Relaxed structures from a DFT study of Cl substituting for Si at the coincidence interface of B20 CoSi(001) with O-terminated α-quartz SiO2(0001)

They can include metastable forms and reference structures, such as a clean host or a free molecule. Learned potentials proposed many of the starting structures, and made any amorphous part.

A periodic cell (ClCo81O84Si115), relaxed in r2SCAN with the first 53 atoms held:
281
Lattice="8.7644 0 0 -4.3822 17.5288 0 0.4487 0.4788 22.386" pbc="T T T"
Si 4.961 2.106 0.055
Si 5.24 7.024 0.192
Co 1.742 8.999 0.379
Si 0.798 11.449 0.407
Si 0.875 2.585 0.453
Si -3.545 15.672 0.505
Si 0.904 15.664 0.513
Co 1.72 0.313 0.612
Co 6.08 4.742 0.554
Co 1.71 4.808 0.555
Si 0.775 6.864 0.585
Co 6.117 9.206 0.722
Co 1.696 13.531 0.729
Co 6.09 0.322 0.773
Co -2.66 13.545 0.801
Si -0.496 4.602 1.247
Si 8.269 0.207 1.279
Si -0.508 8.976 1.32
Si 3.877 13.313 1.329
Si 3.868 0.141 1.441
Co 3.057 2.437 1.383
Si 3.843 4.599 1.356
Co -1.408 6.84 1.446
Co 3.075 6.915 1.446
Si 3.875 9.056 1.356
Co -1.292 11.284 1.366
Si -0.504 13.457 1.439
Co 7.423 2.461 1.516
Co 2.893 11.208 1.535
Co -1.381 15.606 1.588
Co 3.031 15.618 1.562
Si 5.923 9.866 20.24
Si 1.779 1.91 20.289
Si 1.935 6.838 20.293
Si 1.665 12.05 20.29
Si -2.712 14.77 20.303
Si 1.408 17.558 20.334
Si 5.902 5.007 20.362
O 5.599 11.293 20.96
O 2.257 5.487 21.055
O 2.32 0.68 21.152
O 5.605 1.396 21.216
O 0.958 2.953 21.24
O -2.026 13.551 21.185
O 5.63 6.295 21.336
O 5.339 15.816 21.296
O 1.158 16.252 21.252
O 1.503 8 21.426
O 6.083 8.739 21.401
O 1.635 10.843 21.438
O 1.351 13.187 21.415
O 6.093 3.86 21.544
Si -2.283 12.115 22.076
Co 0.834 1.569 2.688
Co 5.188 1.594 2.739
Si 1.709 3.799 2.697
Si 6.035 3.795 2.66
Co 0.841 5.941 2.715
Co 5.182 5.95 2.693
Si 1.69 8.195 2.696
Si 6.038 8.168 2.73
Co 0.758 10.283 2.693
Co 5.197 10.336 2.79
Si -2.734 12.512 2.775
Si 1.66 12.565 2.79
Co 0.805 14.726 2.838
Co 5.152 14.711 2.78
Si -2.723 16.946 2.781
Si 1.686 16.944 2.811
Si -1.331 5.949 3.53
Si -1.353 10.353 3.541
Si 3.05 1.593 3.561
Si 7.44 1.596 3.572
Co -0.407 3.728 3.603
Co 3.932 3.719 3.616
Si 3.067 5.972 3.554
Co -0.438 8.091 3.621
Co 3.94 8.107 3.646
Si 3.046 10.35 3.585
Si -1.351 14.734 3.642
Si 3.04 14.732 3.63
Co -0.459 12.48 3.669
Co 3.912 12.478 3.683
Co -0.451 16.878 3.697
Co 3.942 16.888 3.672
Co 1.729 0.277 4.93
Co 6.131 0.27 4.942
Si 5.256 2.408 4.949
Co 1.767 4.631 4.892
Co 6.125 4.63 4.871
Si 0.895 6.774 4.936
Si 5.249 6.756 4.941
Co 1.743 9.024 4.89
Co 6.103 9.022 4.894
Co -2.661 13.409 4.94
Si 0.87 2.406 4.958
Si 0.859 11.161 4.957
Si 5.242 11.172 4.987
Co 1.731 13.4 4.964
Si -3.539 15.56 5.006
Si 0.864 15.565 5.024
Si -0.501 4.593 5.735
Si -0.519 8.982 5.734
Si 3.851 0.215 5.832
Si 8.242 0.21 5.816
Co 3.009 2.419 5.835
Co 7.385 2.47 5.819
Si 3.895 4.566 5.785
Co -1.37 6.818 5.767
Co 3.027 6.804 5.841
Si 3.871 8.964 5.778
Co -1.381 11.224 5.835
Si -0.513 13.369 5.804
Si 3.862 13.354 5.819
Co 2.97 11.221 5.851
Co -1.396 15.632 5.856
Co 2.993 15.617 5.87
Co 0.756 1.536 7.097
Co 5.205 1.516 7.068
Co 0.842 5.885 7.071
Co 5.233 5.906 7.11
Si 1.718 8.115 7.148
Si 6.081 8.176 7.073
Co 0.83 10.238 7.054
Co 5.165 10.294 7.108
Co 0.818 14.688 7.122
Co 5.146 14.708 7.139
Si 1.714 3.728 7.153
Si 6.073 3.718 7.24
Si -2.724 12.547 7.196
Si -2.727 16.925 7.2
Si 1.648 12.488 7.341
Si 1.677 16.946 7.28
Co 3.94 3.712 7.947
Si -1.267 6.005 7.912
Co -0.424 8.104 7.925
Si 2.999 10.287 7.933
Si -1.365 14.681 7.88
Si 2.945 14.661 7.945
Si 7.385 1.506 7.974
Co -0.433 3.763 7.965
Si 3.114 5.882 8.029
Si -1.228 10.436 8.01
Co 3.9 12.484 8.012
Co -0.536 12.588 8.022
Si 3.168 1.59 8.076
Co 3.926 8.074 8.062
Co -0.449 16.855 8.128
Co 3.891 16.888 8.106
Co 1.669 0.362 9.2
Si 5.442 6.909 9.238
Co 6.174 9.086 9.165
Co 1.674 4.618 9.254
Co 6.257 4.777 9.259
Co -2.735 13.396 9.336
Si 0.87 6.778 9.384
Co 1.791 8.902 9.401
Co 0.702 11.11 9.423
Si 5.253 11.142 9.445
Co 1.674 15.985 9.407
Si 0.76 2.416 9.517
Co 5.403 0.833 9.563
Co 1.859 13.336 9.592
Si -2.733 15.707 9.72
Co 7.186 2.633 9.83
Co 3.926 14.998 9.833
Co -0.537 14.934 9.919
Si -0.467 9.172 9.977
Co 2.936 11.09 9.969
Co -1.229 7.049 10.126
Si 4.043 9.065 10.149
Co 2.98 2.28 10.166
Si -0.455 4.725 10.169
Co 2.961 6.683 10.22
Si 3.132 17.556 10.185
Si -0.793 12.636 10.359
Si -0.887 17.491 10.476
Si 4.059 12.93 10.578
Cl 4.823 5.442 10.901
Si 5.651 2.092 11.339
Si 1.686 14.758 11.269
Si 1.884 5.034 11.372
Si 1.592 10.039 11.405
O 4.04 8.159 11.592
O 3.768 17.689 11.718
O 4.215 2.769 11.868
O 0.2 4.929 11.889
O -1.168 12.215 11.928
O 7.248 6.895 11.976
O 0.178 14.982 11.986
O -1.145 17.163 12.104
O 0.112 9.976 12.18
O 4.284 12.763 12.208
O 2.559 14.727 12.658
O 6.457 1.863 12.766
O 2.532 4.521 12.77
O 2.457 9.773 12.79
Si -0.661 5.987 12.931
Si -0.563 11.197 13.034
Si 7.827 1.009 13.069
Si 3.598 8.673 13.087
Si -0.469 16.046 13.061
Si 3.634 3.445 13.255
Si 3.659 13.744 13.327
O 0.301 1.948 13.546
O 0.485 6.789 13.721
O 4.827 9.354 13.836
O 7.3 5.006 13.925
O 0.532 12.019 13.889
O 4.809 14.667 13.94
O 3.017 7.451 13.971
O -1.6 10.472 14.01
O -1.433 15.208 14.034
O 0.628 16.796 13.955
O 2.888 2.308 14.107
O 4.776 4.206 14.069
O 3.126 17.538 14.295
O 2.992 12.838 14.474
Si 1.414 2.041 14.737
Si 1.659 7.075 14.782
Si 6.038 9.679 14.836
Si 6.109 4.556 14.914
Si -2.671 14.641 14.896
Si 1.618 12.248 15.064
Si 1.774 17.084 15.05
O 1.463 0.631 15.498
O 6.559 8.294 15.502
O -2.401 13.147 15.468
O 6.546 3.232 15.719
O 1.914 5.764 15.669
O 1.215 8.311 15.718
O 1.101 3.247 15.769
O 1.974 10.846 15.763
O 2.106 15.725 15.847
O 5.79 5.777 15.923
O 5.656 0.74 16.034
O 5.549 10.668 16.012
O 1.034 13.308 16.143
O -2.978 15.583 16.156
Si 1.456 4.56 16.647
Si 6.104 7.202 16.618
Si 1.482 9.597 16.647
Si 5.886 12.12 16.633
Si -3.017 17.094 16.702
Si 6.021 2.129 16.788
Si 1.477 14.675 16.901
O 4.739 7.702 17.326
O 4.522 12.62 17.333
O 0.096 10.004 17.369
O 4.714 2.701 17.531
O 0.115 4.951 17.462
O 4.352 17.255 17.503
O 0.164 15.337 17.552
O -1.706 17.278 17.623
O 2.695 4.352 17.652
O 7.288 7.034 17.71
O 2.631 9.277 17.725
O -1.679 11.964 17.718
O 7.212 1.88 17.841
O 2.608 14.339 18.008
Si 3.824 8.455 18.422
Si -0.636 10.96 18.439
Si 3.79 3.565 18.535
Si -0.53 5.99 18.523
Si -0.677 16.373 18.474
Si 8.169 0.803 18.579
Si 3.777 13.367 18.553
O 0.705 1.551 19.131
O 0.339 17.44 19.133
O 4.733 9.516 19.234
O 0.463 11.843 19.237
O 4.74 4.628 19.332
O 0.652 6.778 19.278
O 4.899 14.19 19.346
O 3.204 7.391 19.45
O -1.433 10 19.468
O 3.055 12.264 19.512
O -1.513 15.445 19.489
O 3.057 2.62 19.586
O 7.293 5.192 19.578
O 2.908 17.583 19.713

A periodic cell (ClCo81O84Si115), relaxed in r2SCAN with the first 53 atoms held:
281
Lattice="8.7644 0 0 -4.3822 17.5288 0 0.4487 0.4788 22.386" pbc="T T T"
Si 4.961 2.106 0.055
Si 5.24 7.024 0.192
Co 1.742 8.999 0.379
Si 0.798 11.449 0.407
Si 0.875 2.585 0.453
Si -3.545 15.672 0.505
Si 0.904 15.664 0.513
Co 1.72 0.313 0.612
Co 6.08 4.742 0.554
Co 1.71 4.808 0.555
Si 0.775 6.864 0.585
Co 6.117 9.206 0.722
Co 1.696 13.531 0.729
Co 6.09 0.322 0.773
Co -2.66 13.545 0.801
Si -0.496 4.602 1.247
Si 8.269 0.207 1.279
Si -0.508 8.976 1.32
Si 3.877 13.313 1.329
Si 3.868 0.141 1.441
Co 3.057 2.437 1.383
Si 3.843 4.599 1.356
Co -1.408 6.84 1.446
Co 3.075 6.915 1.446
Si 3.875 9.056 1.356
Co -1.292 11.284 1.366
Si -0.504 13.457 1.439
Co 7.423 2.461 1.516
Co 2.893 11.208 1.535
Co -1.381 15.606 1.588
Co 3.031 15.618 1.562
Si 5.923 9.866 20.24
Si 1.779 1.91 20.289
Si 1.935 6.838 20.293
Si 1.665 12.05 20.29
Si -2.712 14.77 20.303
Si 1.408 17.558 20.334
Si 5.902 5.007 20.362
O 5.599 11.293 20.96
O 2.257 5.487 21.055
O 2.32 0.68 21.152
O 5.605 1.396 21.216
O 0.958 2.953 21.24
O -2.026 13.551 21.185
O 5.63 6.295 21.336
O 5.339 15.816 21.296
O 1.158 16.252 21.252
O 1.503 8 21.426
O 6.083 8.739 21.401
O 1.635 10.843 21.438
O 1.351 13.187 21.415
O 6.093 3.86 21.544
Si -2.283 12.115 22.076
Si 6.037 3.797 2.649
Co 0.838 1.568 2.679
Co 5.193 1.593 2.728
Si 1.707 3.802 2.685
Co 0.838 5.948 2.71
Co 5.182 5.957 2.684
Si 1.688 8.205 2.698
Si 6.038 8.176 2.732
Co 0.753 10.288 2.704
Co 5.192 10.339 2.8
Si -2.735 12.512 2.786
Si 1.66 12.563 2.802
Co 0.807 14.721 2.843
Co 5.153 14.707 2.784
Si -2.721 16.943 2.779
Si 1.687 16.938 2.809
Si -1.331 5.956 3.524
Si 3.064 5.983 3.541
Si 3.055 1.589 3.55
Si 7.445 1.59 3.561
Co -0.405 3.73 3.588
Co 3.935 3.718 3.597
Co -0.444 8.101 3.626
Co 3.935 8.124 3.643
Si -1.357 10.36 3.553
Si 3.04 10.36 3.596
Si -1.349 14.728 3.648
Si 3.041 14.727 3.637
Co -0.459 12.48 3.685
Co 3.91 12.479 3.701
Co -0.447 16.87 3.696
Co 3.946 16.883 3.669
Co 6.129 4.63 4.849
Co 1.745 0.279 4.923
Co 6.139 0.265 4.931
Si 0.879 2.404 4.936
Si 5.262 2.402 4.925
Co 1.758 4.638 4.866
Si 0.88 6.784 4.93
Si 5.252 6.768 4.919
Co 1.73 9.044 4.903
Co 6.102 9.023 4.901
Si 0.853 11.169 4.994
Si 5.244 11.179 5.011
Co -2.649 13.402 4.962
Co 1.736 13.395 4.987
Si -3.529 15.558 5.004
Si 0.865 15.556 5.034
Si -0.496 4.596 5.716
Si 3.889 4.58 5.726
Si 3.862 0.218 5.823
Si 8.256 0.213 5.806
Co 3.022 2.43 5.817
Co 7.404 2.458 5.784
Co -1.382 6.817 5.767
Co 3.015 6.834 5.807
Si -0.535 8.984 5.756
Si 3.863 8.983 5.784
Si -0.515 13.36 5.842
Co -1.387 11.224 5.854
Co 2.973 11.233 5.903
Si 3.87 13.349 5.856
Co -1.387 15.632 5.867
Co 2.993 15.62 5.872
Co 5.218 1.524 7.048
Co 0.78 1.543 7.082
Si 1.699 3.73 7.103
Si 6.097 3.723 7.144
Co 0.843 5.89 7.056
Co 5.212 5.891 7.054
Si 1.702 8.136 7.144
Si 6.052 8.141 7.108
Co 0.796 10.24 7.102
Co 5.156 10.279 7.107
Co 0.828 14.692 7.147
Co 5.147 14.726 7.113
Si -2.71 16.939 7.204
Si -2.746 12.52 7.3
Si 1.697 16.964 7.267
Si 1.643 12.486 7.371
Co -0.415 3.748 7.938
Co 3.955 3.727 7.899
Si 3.058 5.92 7.921
Si 7.474 5.959 7.907
Co -0.45 8.057 7.928
Si -1.339 14.707 7.9
Si 7.399 1.543 7.96
Si 3.037 10.32 8.016
Si 2.976 14.687 7.965
Si 3.182 1.597 8.058
Co 3.916 8.058 8.064
Si -1.306 10.427 8.053
Co -0.568 12.544 8.063
Co 3.921 12.481 8.109
Co -0.423 16.887 8.125
Co 3.905 16.929 8.067
Co 1.7 0.404 9.205
Co 1.718 4.605 9.243
Co 6.183 4.678 9.186
Co 6.169 8.98 9.191
Si 5.332 6.749 9.318
Co -2.669 13.626 9.331
Si 0.842 6.753 9.401
Co 1.77 8.878 9.402
Co 1.71 16.055 9.411
Si 0.791 2.434 9.51
Co 0.749 11.097 9.454
Co 5.414 0.868 9.584
Co 1.812 13.384 9.576
Si -2.675 15.798 9.801
Co 7.221 2.614 9.863
Si 4.056 4.627 9.911
Si -0.453 9.05 9.943
Co -0.484 15.08 9.949
Co 3.956 15.152 9.852
Co 3.11 2.502 10.097
Co -1.289 6.928 10.114
Co 2.958 11.051 10.072
Si -0.49 4.691 10.15
Co 2.977 6.604 10.211
Si 3.898 8.825 10.168
Si 3.2 17.63 10.18
Si -0.628 12.778 10.351
Si 4.041 13.044 10.4
Si -0.869 17.571 10.493
Cl 5.324 10.373 10.84
Si 1.672 14.804 11.265
Si 5.669 2.109 11.388
Si 1.901 5.029 11.396
Si 1.556 9.966 11.423
O 3.972 7.914 11.613
O 3.814 17.706 11.731
O 0.22 4.908 11.88
O -1.109 12.282 11.874
O 4.243 2.704 12.015
O 7.144 6.77 11.973
O 4.241 12.775 12.034
O 0.178 15.07 12.004
O -1.129 17.271 12.132
O 0.093 9.984 12.208
O 2.56 14.73 12.641
O 6.519 1.886 12.789
O 2.534 4.493 12.791
O 2.445 9.62 12.776
Si -0.679 5.942 12.919
Si -0.593 11.231 13.002
Si 7.875 1.017 13.086
Si 3.576 8.516 13.099
Si -0.476 16.127 13.08
Si 3.659 13.696 13.231
Si 3.646 3.457 13.342
O 0.351 1.95 13.569
O 0.445 6.812 13.683
O 4.806 9.215 13.832
O -1.711 10.522 13.905
O 0.476 12.019 13.915
O 4.837 14.568 13.863
O 7.356 4.949 13.957
O 2.993 7.337 14.024
O -1.454 15.282 14.038
O 0.635 16.842 13.981
O 4.787 4.27 14.102
O 2.909 2.363 14.251
O 2.992 12.748 14.349
O 3.154 17.542 14.305
Si 1.42 2.025 14.797
Si 1.598 7.024 14.789
Si 6.008 9.68 14.792
Si 6.137 4.572 14.939
Si -2.681 14.634 14.867
Si 1.63 12.218 15.027
Si 1.798 17.099 15.063
O 1.478 0.583 15.49
O 6.601 8.352 15.518
O -2.367 13.157 15.462
O 1.799 5.686 15.645
O 1.196 8.266 15.737
O 1.969 10.804 15.716
O 6.538 3.246 15.755
O 2.12 15.729 15.843
O 1.04 3.166 15.875
O 5.848 5.821 15.917
O 5.502 10.692 15.945
O 5.686 0.744 16.061
O 1.115 13.293 16.123
O -3.07 15.554 16.122
Si 6.139 7.244 16.619
Si 1.484 9.574 16.632
Si 5.884 12.118 16.604
Si 1.409 4.516 16.684
Si -3.038 17.056 16.696
Si 6.021 2.137 16.816
Si 1.505 14.669 16.893
O 4.763 7.717 17.326
O 4.529 12.626 17.318
O 0.114 9.996 17.372
O 4.698 2.696 17.54
O 0.087 4.926 17.51
O 0.177 15.303 17.546
O 4.34 17.262 17.502
O -1.715 17.21 17.604
O 2.686 4.363 17.656
O 7.311 7.065 17.721
O 2.645 9.272 17.703
O -1.684 11.926 17.687
O 7.205 1.896 17.879
O 2.627 14.351 18.011
Si 3.831 8.455 18.417
Si -0.631 10.95 18.434
Si 3.782 3.572 18.539
Si -0.534 6.004 18.539
Si 3.786 13.363 18.547
Si -0.664 16.342 18.468
Si 8.168 0.806 18.588
O 0.713 1.544 19.128
O 0.343 17.423 19.124
O 4.728 9.52 19.238
O 0.458 11.842 19.238
O 4.742 4.631 19.328
O 0.655 6.788 19.28
O 4.909 14.183 19.342
O 3.203 7.391 19.442
O -1.433 9.996 19.466
O 3.052 12.263 19.504
O -1.497 15.428 19.497
O 3.054 2.628 19.592
O 7.293 5.21 19.593
O 2.912 17.581 19.722

A periodic cell (ClCo81O84Si115), relaxed in r2SCAN with the first 53 atoms held:
281
Lattice="8.7644 0 0 -4.3822 17.5288 0 0.4487 0.4788 22.386" pbc="T T T"
Si 4.961 2.106 0.055
Si 5.24 7.024 0.192
Co 1.742 8.999 0.379
Si 0.798 11.449 0.407
Si 0.875 2.585 0.453
Si -3.545 15.672 0.505
Si 0.904 15.664 0.513
Co 1.72 0.313 0.612
Co 6.08 4.742 0.554
Co 1.71 4.808 0.555
Si 0.775 6.864 0.585
Co 6.117 9.206 0.722
Co 1.696 13.531 0.729
Co 6.09 0.322 0.773
Co -2.66 13.545 0.801
Si -0.496 4.602 1.247
Si 8.269 0.207 1.279
Si -0.508 8.976 1.32
Si 3.877 13.313 1.329
Si 3.868 0.141 1.441
Co 3.057 2.437 1.383
Si 3.843 4.599 1.356
Co -1.408 6.84 1.446
Co 3.075 6.915 1.446
Si 3.875 9.056 1.356
Co -1.292 11.284 1.366
Si -0.504 13.457 1.439
Co 7.423 2.461 1.516
Co 2.893 11.208 1.535
Co -1.381 15.606 1.588
Co 3.031 15.618 1.562
Si 5.923 9.866 20.24
Si 1.779 1.91 20.289
Si 1.935 6.838 20.293
Si 1.665 12.05 20.29
Si -2.712 14.77 20.303
Si 1.408 17.558 20.334
Si 5.902 5.007 20.362
O 5.599 11.293 20.96
O 2.257 5.487 21.055
O 2.32 0.68 21.152
O 5.605 1.396 21.216
O 0.958 2.953 21.24
O -2.026 13.551 21.185
O 5.63 6.295 21.336
O 5.339 15.816 21.296
O 1.158 16.252 21.252
O 1.503 8 21.426
O 6.083 8.739 21.401
O 1.635 10.843 21.438
O 1.351 13.187 21.415
O 6.093 3.86 21.544
Si -2.283 12.115 22.076
Co 0.83 1.572 2.687
Co 5.183 1.594 2.737
Si 1.701 3.803 2.691
Si 6.03 3.796 2.652
Co 0.832 5.947 2.712
Co 5.176 5.957 2.685
Si 1.688 8.201 2.698
Si 6.037 8.177 2.734
Co 0.753 10.287 2.7
Co 5.194 10.339 2.797
Si -2.737 12.512 2.779
Si 1.657 12.563 2.794
Co 0.801 14.727 2.842
Co 5.148 14.712 2.783
Si -2.725 16.949 2.781
Si 1.682 16.945 2.812
Si -1.339 5.958 3.527
Si 3.058 5.982 3.545
Si -1.359 10.357 3.549
Si 3.044 1.597 3.56
Si 7.434 1.601 3.571
Co -0.416 3.734 3.596
Co 3.924 3.721 3.601
Co -0.445 8.101 3.622
Co 3.935 8.122 3.641
Si 3.042 10.355 3.594
Si -1.354 14.738 3.645
Si 3.034 14.736 3.632
Co -0.46 12.481 3.677
Co 3.909 12.477 3.693
Co -0.457 16.882 3.7
Co 3.938 16.895 3.671
Co 6.12 4.635 4.848
Co 1.725 0.291 4.931
Co 6.12 0.28 4.939
Si 5.245 2.417 4.943
Co 1.745 4.641 4.873
Si 0.869 6.781 4.937
Si 5.246 6.772 4.921
Co 1.742 9.032 4.897
Co 6.098 9.025 4.908
Co -2.666 13.418 4.939
Si 0.859 2.416 4.952
Si 0.86 11.165 4.976
Si 5.233 11.17 5.008
Co 1.724 13.4 4.968
Si -3.542 15.573 5.005
Si 0.853 15.571 5.029
Si -0.524 4.609 5.729
Si 3.872 4.58 5.739
Si -0.538 8.982 5.743
Si 3.841 0.231 5.835
Si 8.235 0.228 5.813
Co 3 2.444 5.844
Co 7.373 2.483 5.81
Co -1.394 6.834 5.768
Co 3.008 6.831 5.814
Si 3.887 8.968 5.797
Si -0.521 13.381 5.811
Si 3.854 13.376 5.808
Co -1.389 11.235 5.851
Co 2.972 11.215 5.888
Co -1.407 15.649 5.869
Co 2.982 15.641 5.863
Co 5.167 5.896 7.026
Co 5.191 1.539 7.067
Co 0.745 1.555 7.095
Si 1.669 3.749 7.124
Co 0.8 5.894 7.068
Co 0.804 10.224 7.069
Co 0.792 14.705 7.132
Co 5.131 14.742 7.139
Si 6.076 3.758 7.233
Si 1.708 8.109 7.152
Si 6.021 8.116 7.164
Co 5.194 10.304 7.163
Si -2.739 12.578 7.196
Si -2.739 16.952 7.216
Si 1.66 16.972 7.271
Si 1.633 12.461 7.374
Co 3.936 3.75 7.938
Si 7.395 6.01 7.929
Co -0.459 8.078 7.915
Si -1.386 14.705 7.903
Si 2.92 14.73 7.936
Si 7.372 1.546 7.962
Co -0.457 3.794 7.96
Si 3.046 5.955 7.967
Si 3.082 10.199 7.965
Si -1.272 10.425 7.998
Co -0.56 12.607 8.023
Co 3.87 12.584 7.975
Si 3.15 1.609 8.08
Co 3.934 8.006 8.074
Co -0.466 16.892 8.145
Co 3.869 16.931 8.121
Co 1.654 0.407 9.22
Co 1.647 4.628 9.249
Co 6.21 9.085 9.214
Co 6.084 4.838 9.278
Co 1.722 8.96 9.297
Co -2.8 13.425 9.335
Si 0.81 6.801 9.398
Co 0.526 11.11 9.425
Si 5.082 11.197 9.394
Co 1.649 16.07 9.415
Si 0.718 2.444 9.513
Co 1.734 13.46 9.532
Co 5.35 0.883 9.593
Si -2.779 15.745 9.729
Co 7.097 2.689 9.806
Co 2.689 11.295 9.773
Co 3.869 15.031 9.842
Si 3.963 4.673 9.93
Si -0.414 9.058 9.947
Co -0.581 14.983 9.942
Si 5.123 7.095 10.003
Co 3.037 2.513 10.11
Co -1.33 6.995 10.109
Si -0.567 4.751 10.165
Si 3.12 17.665 10.184
Co 2.852 6.627 10.264
Si -0.868 12.684 10.384
Si -0.928 17.587 10.498
Si 3.916 12.959 10.572
Cl 5.657 10.086 11.182
Si 1.87 9.917 11.337
Si 1.648 14.827 11.272
Si 5.658 2.139 11.395
Si 1.839 5.049 11.426
O 4.321 7.357 11.549
O 3.768 17.717 11.717
O 0.149 4.915 11.877
O 4.222 2.725 12.008
O 7.165 6.864 12.007
O -1.065 12.209 11.958
O 0.138 15.056 11.982
O -1.181 17.242 12.122
O 4.162 12.757 12.193
O 0.536 10.107 12.3
O 2.898 9.39 12.477
O 2.51 14.757 12.667
O 6.501 1.901 12.796
O 2.46 4.445 12.802
Si -0.689 5.982 12.935
Si 3.887 8.198 12.904
Si -0.41 11.191 13.041
Si 7.85 1.02 13.084
Si -0.503 16.111 13.068
Si 3.615 3.452 13.344
Si 3.612 13.766 13.327
O 0.341 1.934 13.567
O 0.492 6.789 13.674
O 5.082 8.874 13.742
O 3.081 7.21 13.909
O -1.472 10.321 13.889
O 4.806 14.667 13.886
O 7.315 4.996 13.958
O 0.471 12.126 14.014
O -1.459 15.266 14.043
O 0.613 16.844 13.952
O 4.749 4.284 14.101
O 2.91 2.331 14.248
O 3.127 17.538 14.297
O 2.972 12.891 14.513
Si 1.698 7.007 14.725
Si 6.155 9.551 14.734
Si 1.414 2.012 14.793
Si 6.106 4.577 14.937
Si -2.693 14.636 14.872
Si 1.767 17.091 15.047
Si 1.617 12.276 15.129
O -2.416 13.135 15.417
O 1.459 0.573 15.495
O 1.839 5.694 15.641
O 1.341 8.285 15.645
O 6.728 8.315 15.62
O 6.517 3.235 15.726
O 1.984 10.837 15.74
O 5.524 10.648 15.756
O 2.081 15.717 15.825
O 1.049 3.174 15.855
O 5.828 5.803 15.946
O 5.661 0.735 16.051
O -3.028 15.535 16.159
O 1.065 13.289 16.259
Si 5.886 12.035 16.522
Si 1.533 9.561 16.608
Si 1.428 4.521 16.668
Si 6.157 7.213 16.663
Si -3.027 17.047 16.706
Si 6.018 2.128 16.798
Si 1.526 14.685 16.938
O 4.775 7.713 17.332
O 4.559 12.511 17.324
O 0.156 9.916 17.377
O 4.713 2.69 17.549
O 0.106 4.919 17.504
O 4.353 17.24 17.516
O 2.698 4.354 17.646
O -1.655 11.822 17.576
O 0.234 15.337 17.631
O -1.699 17.226 17.603
O 2.674 9.272 17.697
O 7.22 1.88 17.841
O 7.286 7.013 17.796
O 2.721 14.361 17.974
Si 3.841 8.447 18.421
Si -0.608 10.901 18.401
Si 3.788 3.57 18.538
Si 3.829 13.321 18.522
Si -0.663 16.37 18.495
Si 8.171 0.8 18.579
Si -0.523 5.961 18.564
O 0.71 1.544 19.13
O 0.321 17.47 19.148
O 4.726 9.518 19.246
O 0.461 11.813 19.227
O 4.746 4.637 19.324
O 0.657 6.772 19.29
O 4.952 14.142 19.319
O 3.204 7.388 19.444
O -1.437 9.991 19.456
O 3.049 12.269 19.498
O -1.503 15.455 19.513
O 3.054 2.633 19.595
O 7.317 5.157 19.623
O 2.905 17.581 19.711
